Relaxed structures from a DFT study of interstitial H near the interface of SiO2 on Si0.75Ge0.25(001) strained to Si

They can include metastable forms and reference structures, such as a clean host or a free molecule. Learned potentials proposed many of the starting structures, and made any amorphous part.

A periodic cell (Ge40H13O138Si226, charge +1), relaxed in HSE06:
417
Lattice="10.8886 10.8886 0 -10.8886 10.8886 0 0.5327 0.1803 30.2467" pbc="T T T"
O -8.062 8.196 0.167
O 2.823 8.179 0.162
O -2.564 2.702 0.268
O -2.545 13.585 0.271
Si 1.682 7.069 0.592
Si -6.949 9.319 0.639
Si 3.953 9.29 0.643
Si -6.468 14.994 0.626
Si 4.404 15.015 0.646
Si 1.667 17.993 0.614
Si 1.268 12.097 0.724
Si -9.599 12.161 0.709
Si -1.444 3.762 0.848
Si -3.458 7.345 0.81
Si 7.251 12.442 0.772
Si -3.632 12.461 0.787
Si -1.435 14.668 0.845
Si -3.418 18.257 0.778
Si -1.731 19.995 0.757
Si -1.768 9.071 0.923
Si 2.834 5.399 1.854
Si 2.833 16.32 1.864
Si -2.564 5.495 1.996
Si -5.317 8.21 1.969
Si 0.133 8.165 1.992
Si 5.597 8.185 1.955
Si -8.062 10.922 1.977
Si 2.829 10.887 1.983
Si 5.67 13.641 2.047
Si -2.557 16.405 1.986
Si 0.101 19.093 1.978
Si 8.297 10.843 2.104
Si -5.207 13.654 2.063
Si 0.059 2.597 2.18
Si -2.604 10.879 2.154
Si 0.082 13.501 2.164
Si 1.512 4.058 3.315
Si -6.684 6.781 3.283
Si 4.214 6.766 3.263
Si -9.411 9.549 3.35
Si -6.676 12.288 3.326
Si 4.207 12.283 3.322
Si 1.526 14.959 3.318
Si -3.907 4.13 3.404
Si -1.196 6.793 3.39
Si -4.037 9.543 3.434
Si 1.481 9.538 3.367
Si 6.861 9.542 3.411
Si -3.882 15.033 3.401
Si -1.179 17.693 3.382
Si -1.237 12.186 3.533
Si 9.617 12.165 3.52
Si -8.018 8.174 4.671
Si -2.589 8.18 4.728
Si 2.88 8.151 4.669
Si -8.01 13.642 4.719
Si 2.881 13.64 4.717
Ge -5.346 16.331 4.748
Si -2.586 19.069 4.715
Si -2.579 2.747 4.781
Ge 0.155 5.4 4.76
Ge -5.382 10.919 4.798
Ge 5.511 10.906 4.781
Si -2.569 13.646 4.786
Ge 0.153 16.294 4.756
Ge 5.538 16.334 4.751
Ge 0.13 21.709 4.84
Ge 0.136 10.816 4.852
Ge 1.539 6.821 6.139
Si -6.731 9.502 6.145
Si 4.162 9.497 6.136
Ge -3.94 17.723 6.15
Ge 1.539 17.714 6.136
Si -1.225 4.054 6.171
Ge -3.944 6.831 6.157
Si -1.272 9.476 6.195
Ge -9.369 12.278 6.156
Ge -3.95 12.296 6.18
Ge 1.528 12.28 6.162
Ge 6.928 12.29 6.176
Si -1.214 14.95 6.177
Si -6.691 14.963 6.154
Si 4.195 14.963 6.156
Si -1.272 20.363 6.187
Si -2.575 5.421 7.522
Si 2.878 5.436 7.546
Si 0.118 8.149 7.533
Si -5.345 8.196 7.532
Si 5.545 8.193 7.528
Si -8.039 10.87 7.537
Si 2.855 10.863 7.534
Si 8.297 10.878 7.544
Si -5.336 13.647 7.549
Si 5.55 13.644 7.549
Si -2.576 16.313 7.521
Si 2.876 16.328 7.545
Si 0.116 19.039 7.53
Si 0.125 2.726 7.557
Si -2.59 10.88 7.551
Si 0.127 13.614 7.56
Si 1.517 4.063 8.891
Si -1.236 6.789 8.878
Si 4.205 6.831 8.906
Si -3.968 9.53 8.894
Si 1.484 9.507 8.882
Si 6.921 9.53 8.891
Si -6.7 12.27 8.866
Si -1.251 12.26 8.914
Si 4.188 12.269 8.867
Si 9.634 12.259 8.909
Si -3.931 14.968 8.894
Si 1.519 14.953 8.892
Si 6.955 14.965 8.894
Si -1.236 17.679 8.877
Si 4.204 17.719 8.907
Si 1.482 20.395 8.881
Si -2.592 8.157 10.219
Si -2.593 19.046 10.218
Ge 0.122 5.406 10.267
Si 2.849 8.195 10.277
Ge -5.359 10.913 10.266
Ge 0.112 10.858 10.285
Ge 5.531 10.912 10.265
Si -8.005 13.622 10.268
Si -2.59 13.631 10.294
Si 2.884 13.621 10.269
Si 8.298 13.63 10.293
Ge -5.308 16.328 10.281
Ge 0.121 16.295 10.267
Ge 5.58 16.327 10.281
Si 2.847 19.084 10.276
Ge 0.11 21.748 10.282
Si -1.288 9.473 11.633
Si 9.599 9.473 11.632
Si -1.233 4.064 11.691
Ge -3.913 6.828 11.694
Ge 1.513 6.791 11.68
Si -6.725 9.569 11.67
Si 4.164 9.57 11.67
Ge -9.356 12.253 11.671
Ge -3.998 12.304 11.708
Ge 1.534 12.254 11.674
Ge 6.89 12.304 11.707
Si -6.666 14.956 11.678
Si -1.232 14.954 11.692
Si 4.223 14.955 11.679
Ge -3.913 17.717 11.693
Ge 1.513 17.679 11.68
Si 0.147 2.716 13.032
Si 0.046 8.112 13.007
Si -5.34 8.237 12.986
Si 5.548 8.237 12.986
Si -2.657 10.817 12.98
Si 8.23 10.816 12.979
Si 0.147 13.605 13.034
Si 0.045 19.001 13.005
Si -2.553 5.426 13.087
Si 2.918 5.423 13.062
Si -8.03 10.9 13.126
Si 2.86 10.9 13.128
Si -2.553 16.315 13.088
Si 2.918 16.311 13.063
Si -5.36 13.676 13.159
Si 5.528 13.675 13.16
Si -1.277 12.177 14.238
Si 9.612 12.176 14.234
Si 1.424 9.437 14.313
Si 1.423 20.325 14.311
Si 1.554 4.046 14.39
Si 4.263 6.887 14.359
Si -4.013 9.525 14.412
Si 6.875 9.526 14.412
Si 1.555 14.935 14.392
Si 4.263 17.775 14.359
Si -1.249 6.803 14.483
Si -6.715 12.309 14.55
Si -3.914 15.023 14.491
Si 6.975 15.022 14.49
Si -1.249 17.693 14.483
Si 4.173 12.309 14.552
Si 0.009 10.759 15.582
Si 10.898 10.76 15.579
Si 2.808 8.159 15.695
Si -2.514 13.535 15.679
Si 8.375 13.535 15.677
Si 2.808 19.047 15.694
Ge 0.204 5.411 15.786
Ge -5.119 5.748 15.832
Ge 5.771 5.75 15.831
Si -2.632 8.215 15.793
Si 8.257 8.217 15.792
Ge 0.205 16.301 15.786
Si 3.012 2.97 15.937
Ge -5.31 10.918 15.887
Ge 5.578 10.916 15.889
Si 3.011 13.858 15.941
O 1.062 0.895 16.301
O 1.06 11.778 16.313
Si -0.819 3.626 16.951
Si -0.818 14.516 16.951
Si 4.202 4.605 17.064
Si 1.81 6.572 17.101
Si -6.929 9.617 17.083
Si 3.96 9.615 17.086
Si -1.483 9.757 17.072
Si 9.407 9.759 17.072
Si -3.593 12.056 17.131
Si 7.297 12.056 17.129
Si 4.202 15.494 17.069
Si 1.81 17.461 17.102
Si 0.8 2.021 17.436
O 2.307 2.632 17.435
Si 0.798 12.911 17.441
O 2.306 13.521 17.439
Ge -3.958 7.185 17.499
Ge 6.931 7.186 17.498
O 3.021 5.605 17.629
O -2.524 10.91 17.625
O 8.366 10.912 17.623
O 3.02 16.494 17.63
H -7.862 10.547 17.773
H 3.026 10.544 17.776
H -1.267 4.01 18.3
O -5.87 14.873 18.326
H -1.264 14.901 18.301
O 5.018 14.876 18.332
O 1.091 7.215 18.409
O -0.902 8.965 18.386
O -4.084 12.917 18.426
O 6.806 12.92 18.421
O 1.092 18.105 18.41
O -0.902 19.855 18.384
Si -5.554 8.58 18.611
Si 5.334 8.576 18.614
O 0.298 1.251 18.765
O 0.293 12.15 18.776
Si -0.261 7.682 19.145
Si -4.573 14.307 19.09
Si 6.316 14.306 19.093
O -3.347 15.374 19.142
Si -0.26 18.574 19.147
O -3.348 4.487 19.151
O -1.302 6.431 19.19
O -1.302 17.321 19.188
Si -2.879 6.036 19.38
Si -2.878 16.923 19.375
O -4.964 9.874 19.452
O 5.923 9.87 19.456
O 4.758 7.55 19.767
O -6.131 7.556 19.764
Si 0.026 1.271 20.351
Si 0.024 12.163 20.361
O 0.16 8.167 20.629
O -5.056 14.016 20.588
O 5.836 14.005 20.59
O 0.16 19.06 20.629
O -1.561 12.106 20.746
O 9.33 12.101 20.729
O 0.665 2.638 20.895
Si -5.258 10.435 20.946
O 0.665 13.523 20.914
O -3.136 6.34 20.969
Si 5.637 10.426 20.953
O -10.19 10.81 20.957
O 0.692 10.808 20.961
O -6.249 11.703 21.008
O 4.643 11.693 21.021
O -3.14 17.22 20.963
O -7.638 13.887 21.247
O 3.255 13.876 21.245
Si -6.32 7.7 21.369
Si 4.574 7.69 21.373
Si 4.712 13.249 21.457
Si -6.181 13.257 21.452
O 1.584 4.994 21.65
Si 0.037 9.463 21.582
O -3.857 10.918 21.564
O 7.04 10.91 21.562
O 1.6 15.88 21.645
Si 0.046 20.355 21.585
O 3.053 7.283 21.731
O 3.048 18.181 21.724
Si 1.774 3.373 21.795
O -5.96 9.229 21.777
O 4.936 9.218 21.783
O -1.544 9.727 21.829
O 9.355 9.733 21.838
Si -2.303 11.153 21.835
Si 8.593 11.158 21.833
Si 1.784 14.261 21.799
O -5.35 6.719 22.201
O 5.538 6.704 22.203
Si -3.863 6.137 22.404
Si -3.857 17.021 22.403
Si 2.335 6.098 22.558
Si 2.335 16.995 22.554
O -3.905 4.583 22.87
O -3.899 15.467 22.875
O 0.765 9.187 22.989
O -5.674 13.438 22.981
O 5.215 13.441 22.986
O 0.783 20.078 22.985
O 1.509 2.842 23.294
O -2.162 11.817 23.296
O 8.733 11.847 23.279
O 1.53 13.742 23.305
O 3.469 5.266 23.356
O 3.482 16.183 23.355
O -3.163 6.983 23.602
O -3.149 17.871 23.587
O 1.357 6.734 23.67
O 1.339 17.616 23.655
Si -4.687 14.407 23.819
Si 6.206 14.408 23.822
H 1.957 3.249 24.038
H 1.984 14.163 24.038
Si 0.666 8.099 24.168
Si 0.673 18.992 24.168
O -0.857 7.77 24.509
O -0.855 18.688 24.507
Si -2.806 12.112 24.731
Si 8.087 12.112 24.722
O -3.684 13.462 24.663
O 7.213 13.47 24.662
Si 3.918 5.125 24.886
Si -2.292 7.232 24.935
O -5.557 15.249 24.895
O 5.339 15.256 24.896
Si 3.938 16.041 24.882
Si -2.292 18.148 24.927
O -3.703 10.834 25.215
O 7.172 10.832 25.159
O 1.354 8.692 25.491
O 2.752 15.151 25.549
O 1.393 19.555 25.481
O 2.745 4.221 25.556
O 4.05 6.577 25.565
O 4.097 17.489 25.566
O 9.319 12.345 25.743
O -1.568 12.357 25.748
O -2.151 5.835 25.755
O -2.143 16.751 25.75
O -2.914 8.383 25.914
O 7.944 8.397 25.888
O 5.431 8.84 25.964
O -5.434 8.866 26.043
H -8.029 10.62 26.13
H 2.824 10.653 26.146
Si -3.982 9.569 26.188
Si 6.872 9.581 26.15
O 0.772 2.681 26.403
O 0.769 13.613 26.375
Si -6.341 7.671 26.689
Si 4.542 7.665 26.653
Si -8.738 9.453 26.665
Si 2.153 9.456 26.657
Si -0.727 13.184 26.834
Si 2.041 14.5 26.837
Si -0.729 2.238 26.866
Si 2.049 3.558 26.851
O -1.516 3.622 27.212
Si -1.905 5.196 27.22
O -1.523 14.542 27.202
Si -1.911 16.126 27.219
O -7.653 8.397 27.294
O 3.235 8.407 27.274
O -7.736 13.504 27.559
O 3.116 13.543 27.56
O -3.856 10.17 27.718
O 6.902 10.207 27.651
O -5.561 15.033 27.654
O 5.318 15.04 27.677
O 1.637 4.755 27.845
O -5.492 6.835 27.798
O 5.382 6.833 27.77
O 1.077 9.95 27.799
O 1.617 15.694 27.821
O 1.081 20.848 27.77
O -0.687 6.035 27.922
O -0.703 16.95 27.94
O -5.475 12.331 27.986
O 5.335 12.348 28.031
O -3.269 5.39 28.061
O -0.525 12.117 28.073
O 10.34 12.076 28.092
O -3.28 16.285 28.051
Si -6.291 13.708 28.245
Si 4.551 13.736 28.272
Si -4.86 16.343 28.328
Si 6.038 16.337 28.347
Si -4.707 11.123 28.747
Si 6.144 11.13 28.739
Si 0.586 5.522 28.792
H -1.876 9.692 28.842
Si 0.173 10.847 28.76
Si 11.021 10.774 28.793
Si 0.578 16.442 28.798
O -1.067 9.802 29.37
O 9.925 9.755 29.426
O 1.388 6.729 29.512
O -5.756 10.19 29.545
O 1.39 17.625 29.534
H -3.136 7.363 29.596
O 5.109 10.191 29.558
H -3.169 18.197 29.593
O -3.625 11.801 29.729
O 7.219 11.827 29.713
O -6.453 14.008 29.828
O 4.338 14.071 29.844
O 0.017 15.36 29.848
O 0.011 4.476 29.864
H 2.334 13.1 29.883
O -5.114 16.252 29.932
H 2.379 2.404 29.993
O 5.801 16.248 29.954
O -9.918 11.25 30.084
O 0.836 11.169 30.171

A periodic cell (Ge40H13O138Si226, net moment 1 μB), relaxed in HSE06:
417
Lattice="10.8886 10.8886 0 -10.8886 10.8886 0 0.5327 0.1803 30.2467" pbc="T T T"
O 2.821 8.149 0.17
O -8.065 8.196 0.174
O -2.571 2.686 0.279
O -2.562 13.596 0.264
Si 1.668 7.061 0.625
Si 3.933 9.275 0.647
Si 1.173 11.995 0.634
Si -6.464 14.993 0.646
Si 4.373 15.022 0.632
Si 1.662 17.998 0.622
Si -6.938 9.305 0.651
Si -9.598 12.149 0.723
Si -3.614 12.444 0.793
Si 7.229 12.439 0.771
Si -1.438 14.665 0.829
Si -3.426 18.251 0.79
Si -1.742 19.993 0.765
Si -1.455 3.749 0.868
Si -3.443 7.317 0.878
Si -1.756 8.972 1.068
Si 2.83 5.385 1.869
Si 2.818 16.32 1.873
Si -2.577 5.455 2.04
Si -5.321 8.189 1.989
Si 5.584 8.176 1.962
Si -8.057 10.911 1.985
Si 2.761 10.852 1.959
Si 5.638 13.633 2.037
Si -2.559 16.394 1.99
Si 0.093 19.093 1.987
Si 0.137 8.105 2.081
Si -2.594 10.844 2.149
Si 8.276 10.838 2.107
Si 0.075 13.458 2.115
Si -5.198 13.636 2.068
Si 0.055 2.582 2.189
Si 1.509 4.039 3.331
Si -6.697 6.774 3.295
Si 4.208 6.753 3.276
Si -6.673 12.277 3.336
Si 4.162 12.259 3.289
Si 1.505 14.926 3.293
Si -3.928 4.094 3.419
Si -1.194 6.736 3.437
Si -9.413 9.542 3.358
Si -4.038 9.537 3.435
Si 1.48 9.503 3.402
Si 6.848 9.531 3.416
Si -3.884 15.021 3.408
Si -1.187 17.685 3.385
Si -1.248 12.174 3.519
Si 9.604 12.153 3.524
Si 2.884 8.131 4.694
Si -8.029 8.161 4.684
Si -2.591 8.163 4.724
Si -8.011 13.625 4.727
Si 2.865 13.624 4.707
Ge 0.144 16.27 4.745
Si -2.594 19.06 4.72
Si -2.597 2.721 4.797
Ge 0.146 5.348 4.798
Ge -5.391 10.895 4.805
Ge 5.48 10.896 4.768
Si -2.568 13.632 4.786
Ge -5.349 16.317 4.754
Ge 5.527 16.321 4.757
Ge 0.12 21.699 4.844
Ge 0.123 10.806 4.851
Si 4.16 9.484 6.149
Ge 1.526 17.692 6.135
Si -1.237 4.016 6.199
Ge -3.948 6.821 6.159
Ge 1.531 6.794 6.15
Si -6.742 9.49 6.157
Si -1.282 9.461 6.195
Ge -9.376 12.265 6.163
Ge -3.956 12.28 6.177
Ge 1.516 12.266 6.159
Ge 6.905 12.264 6.178
Si -1.221 14.937 6.179
Si 4.182 14.947 6.152
Si -6.694 14.95 6.161
Ge -3.945 17.712 6.155
Si -1.279 20.351 6.192
Si -2.585 5.407 7.527
Si 0.113 8.137 7.533
Si -5.352 8.181 7.536
Si 5.545 8.183 7.538
Si -8.049 10.856 7.545
Si 2.847 10.855 7.536
Si 8.284 10.862 7.548
Si 5.538 13.632 7.549
Si -2.579 16.302 7.524
Si 2.867 16.313 7.545
Si 0.108 19.023 7.532
Si 0.118 2.698 7.577
Si 2.875 5.421 7.557
Si -2.596 10.868 7.55
Si -5.337 13.633 7.551
Si 0.123 13.604 7.562
Si 1.512 4.048 8.898
Si -1.243 6.779 8.878
Si 4.203 6.82 8.912
Si -3.974 9.52 8.895
Si 1.478 9.496 8.883
Si 6.918 9.516 8.902
Si -1.257 12.25 8.914
Si 9.624 12.237 8.921
Si -6.705 12.26 8.868
Si 4.179 12.259 8.87
Si 1.512 14.942 8.896
Si -3.935 14.957 8.896
Si 6.946 14.952 8.895
Si -1.243 17.669 8.883
Si 4.196 17.706 8.908
Si 1.473 20.381 8.886
Si -2.596 8.149 10.22
Si -2.595 19.034 10.228
Ge 0.117 5.398 10.268
Si 2.846 8.188 10.278
Ge -5.363 10.904 10.267
Ge 0.108 10.85 10.284
Ge 5.527 10.905 10.268
Si -8.007 13.611 10.273
Si -2.592 13.624 10.295
Si 2.879 13.613 10.273
Si 8.291 13.62 10.295
Ge -5.309 16.319 10.285
Ge 0.117 16.286 10.271
Ge 5.573 16.318 10.283
Si 2.842 19.073 10.279
Ge 0.102 21.73 10.292
Si -1.292 9.467 11.633
Si 9.596 9.46 11.644
Si -1.237 4.057 11.692
Ge -3.918 6.821 11.693
Ge 1.511 6.784 11.678
Si -6.73 9.561 11.671
Si 4.16 9.564 11.672
Ge -9.36 12.242 11.673
Ge 1.528 12.246 11.676
Ge -4.003 12.299 11.707
Ge 6.886 12.296 11.711
Si -6.669 14.949 11.681
Si -1.235 14.947 11.696
Si 4.218 14.948 11.682
Ge -3.916 17.708 11.7
Ge 1.508 17.671 11.684
Si 0.146 2.712 13.032
Si 0.046 8.108 13.004
Si -5.342 8.232 12.988
Si 5.547 8.234 12.988
Si -2.66 10.815 12.978
Si 8.228 10.811 12.983
Si 0.146 13.601 13.038
Si 0.044 18.992 13.015
Si -2.555 5.422 13.088
Si 2.916 5.419 13.063
Si -8.032 10.892 13.129
Si 2.858 10.896 13.13
Si -2.554 16.309 13.094
Si 2.915 16.305 13.066
Si -5.36 13.672 13.161
Si 5.527 13.672 13.162
Si -1.281 12.174 14.238
Si 9.613 12.172 14.235
Si 1.421 9.433 14.312
Si 1.423 20.319 14.316
Si 1.551 4.045 14.391
Si 4.261 6.884 14.359
Si -4.014 9.526 14.41
Si 6.874 9.522 14.415
Si 1.554 14.931 14.397
Si 4.261 17.77 14.361
Si -1.248 6.801 14.48
Si -6.716 12.305 14.549
Si -3.915 15.019 14.496
Si 6.973 15.02 14.492
Si -1.252 17.686 14.492
Si 4.173 12.307 14.553
Si 0.011 10.761 15.579
Si 10.899 10.758 15.581
Si 2.809 8.158 15.694
Si -2.513 13.534 15.684
Si 8.378 13.534 15.674
Si 2.809 19.043 15.699
Ge 0.205 5.414 15.789
Ge -5.117 5.75 15.835
Ge 5.772 5.754 15.833
Si -2.623 8.222 15.785
Si 8.256 8.216 15.798
Ge 0.205 16.297 15.793
Si 3.013 2.971 15.932
Ge -5.309 10.919 15.889
Ge 5.579 10.918 15.889
Si 3.016 13.859 15.942
O 1.064 0.89 16.307
O 1.066 11.785 16.299
Si -0.816 3.625 16.949
Si -0.815 14.512 16.958
Si 4.203 4.606 17.06
Si 1.813 6.574 17.103
Si -6.926 9.616 17.084
Si 3.957 9.621 17.082
Si -1.478 9.763 17.071
Si 9.408 9.759 17.073
Si -3.592 12.058 17.137
Si 7.3 12.058 17.127
Si 4.206 15.495 17.074
Si 1.812 17.459 17.107
Si 0.804 2.024 17.434
O 2.312 2.634 17.433
Si 0.805 12.908 17.437
O 2.312 13.519 17.44
Ge -3.947 7.195 17.488
Ge 6.926 7.194 17.505
O 3.021 5.603 17.63
O -2.523 10.911 17.627
O 8.366 10.912 17.625
O 3.022 16.492 17.637
H -7.86 10.543 17.778
H 3.02 10.55 17.769
H -1.264 4.002 18.301
O -5.866 14.871 18.319
H -1.259 14.893 18.31
O 5.022 14.878 18.34
O 1.105 7.227 18.414
O -0.895 8.971 18.382
O -4.077 12.922 18.433
O 6.815 12.929 18.417
O 1.092 18.105 18.413
O -0.898 19.859 18.386
Si -5.534 8.595 18.605
Si 5.324 8.586 18.617
O 0.306 1.265 18.77
O 0.308 12.135 18.767
O -3.341 4.501 19.141
Si -0.251 7.691 19.145
Si -4.568 14.316 19.089
Si 6.329 14.314 19.091
O -3.343 15.385 19.139
O -1.287 6.434 19.173
O -1.302 17.33 19.196
Si -0.257 18.579 19.151
Si -2.867 6.05 19.364
O -4.954 9.9 19.438
Si -2.88 16.934 19.381
O 5.915 9.878 19.459
O -6.09 7.568 19.763
O 4.734 7.565 19.764
Si 0.038 1.281 20.356
Si 0.046 12.168 20.354
O 0.157 8.177 20.631
O -5.053 14.043 20.589
O 5.866 14.008 20.591
O 0.17 19.07 20.629
O -1.538 12.126 20.738
O 9.341 12.099 20.729
O 0.671 2.646 20.906
O -3.121 6.371 20.947
Si -5.244 10.464 20.932
O 0.702 13.531 20.883
Si 5.646 10.428 20.963
O -10.171 10.82 20.953
O 0.706 10.813 20.963
O -6.241 11.729 20.994
O 4.669 11.705 21.047
O -3.144 17.233 20.968
O 3.286 13.892 21.234
O 3.253 3.022 21.253
Si -6.289 7.724 21.366
Si 4.556 7.698 21.372
O -3.843 10.952 21.543
Si -6.176 13.279 21.452
Si 4.74 13.265 21.467
Si 0.042 9.473 21.588
O 7.06 10.887 21.563
O 1.629 15.895 21.622
Si 0.073 20.365 21.588
O 1.571 5.005 21.678
O 3.038 7.292 21.737
O 3.077 18.199 21.701
Si 1.777 3.386 21.811
O 4.932 9.223 21.785
O -5.945 9.26 21.765
O -1.539 9.749 21.825
Si -2.289 11.181 21.828
Si 8.609 11.161 21.84
Si 1.812 14.276 21.778
O 9.386 9.744 21.86
O 5.521 6.702 22.186
O -5.313 6.762 22.209
Si -3.827 6.168 22.393
Si -3.87 17.045 22.408
Si 2.373 17.006 22.53
Si 2.326 6.114 22.582
O -3.873 4.608 22.836
O -3.9 15.496 22.894
O 0.766 9.197 22.993
O -5.663 13.452 22.978
O 5.242 13.477 22.993
O 0.832 20.084 22.975
O 1.522 2.839 23.305
O -2.149 11.854 23.281
O 8.738 11.868 23.276
O 1.547 13.754 23.278
O 3.533 16.196 23.312
O 3.465 5.277 23.368
O -3.104 6.996 23.583
O 1.39 17.623 23.644
O -3.187 17.928 23.583
O 1.361 6.759 23.697
Si -4.684 14.421 23.827
Si 6.243 14.453 23.811
H 1.96 14.187 24.028
H 1.949 3.257 24.056
Si 0.694 18.988 24.147
Si 0.683 8.134 24.201
O -0.844 18.662 24.409
O -0.836 7.806 24.555
Si -2.778 12.14 24.728
Si 8.096 12.147 24.72
O -3.672 13.481 24.66
O 7.253 13.523 24.653
Si 3.989 16.105 24.847
Si 3.913 5.13 24.9
Si -2.275 7.251 24.947
O -5.568 15.242 24.904
O 5.394 15.325 24.878
Si -2.289 18.209 24.898
O -3.667 10.855 25.202
O 7.146 10.894 25.151
O 1.389 8.745 25.5
O 2.81 15.248 25.54
O 4.14 17.571 25.489
O 1.356 19.545 25.491
O 2.731 4.237 25.568
O 4.063 6.579 25.573
O -1.536 12.406 25.728
O 9.329 12.351 25.742
O -2.145 5.848 25.758
O 8.035 8.51 25.849
H 3.09 10.581 25.824
O -2.181 16.836 25.752
O -2.948 8.388 25.896
O 5.507 8.799 25.912
O -5.444 8.927 26.047
Si 6.892 9.623 26.13
H -8.063 10.62 26.107
Si -3.976 9.601 26.182
O 0.773 13.784 26.188
O 0.767 2.694 26.416
Si 2.311 9.568 26.543
Si 4.584 7.674 26.642
Si -6.333 7.709 26.666
Si -8.758 9.453 26.661
Si -0.674 13.3 26.752
Si 2.045 14.58 26.784
Si -0.733 2.248 26.877
Si 2.039 3.577 26.87
O -1.516 14.629 27.119
O -1.533 3.625 27.211
Si -1.916 5.205 27.226
O 3.312 8.476 27.237
Si -1.917 16.193 27.207
O -7.662 8.403 27.276
O 3.08 13.584 27.516
O 6.872 10.236 27.635
O -7.742 13.524 27.57
O -3.868 10.216 27.7
O 1.426 10.324 27.663
O -5.556 15.039 27.67
O 5.298 15.038 27.668
O -5.508 6.837 27.764
O 5.397 6.841 27.776
O 1.604 15.741 27.803
O 1.069 20.849 27.772
O 1.623 4.766 27.866
O -0.701 6.028 27.938
O -0.708 17.013 27.934
O -3.291 5.387 28.048
O -5.503 12.333 28.004
O 5.274 12.35 28.049
O -0.336 12.366 28.026
O 10.334 12.079 28.098
O -3.276 16.307 28.064
Si -6.298 13.719 28.261
Si 4.501 13.749 28.263
Si -4.856 16.35 28.345
Si 6.017 16.341 28.332
H -1.898 10.118 28.352
O -0.988 9.834 28.478
Si 0.207 10.923 28.537
Si 6.11 11.14 28.741
Si 0.567 5.529 28.818
Si 11.014 10.775 28.8
Si -4.715 11.131 28.757
Si 0.564 16.476 28.789
O 9.917 9.759 29.435
O 1.374 6.721 29.546
O 1.383 17.646 29.538
O -5.749 10.181 29.557
O 5.109 10.178 29.571
H -3.176 18.199 29.604
H -3.134 7.293 29.676
O -3.636 11.821 29.728
O 7.197 11.84 29.7
H 2.318 12.994 29.831
O -6.464 14.02 29.842
O 4.274 14.097 29.832
O -0.009 15.393 29.831
O -0.009 4.471 29.881
O -5.112 16.254 29.948
O 5.764 16.253 29.936
H 2.383 2.398 30.013
O 0.71 11.122 30.072
O -9.917 11.246 30.087
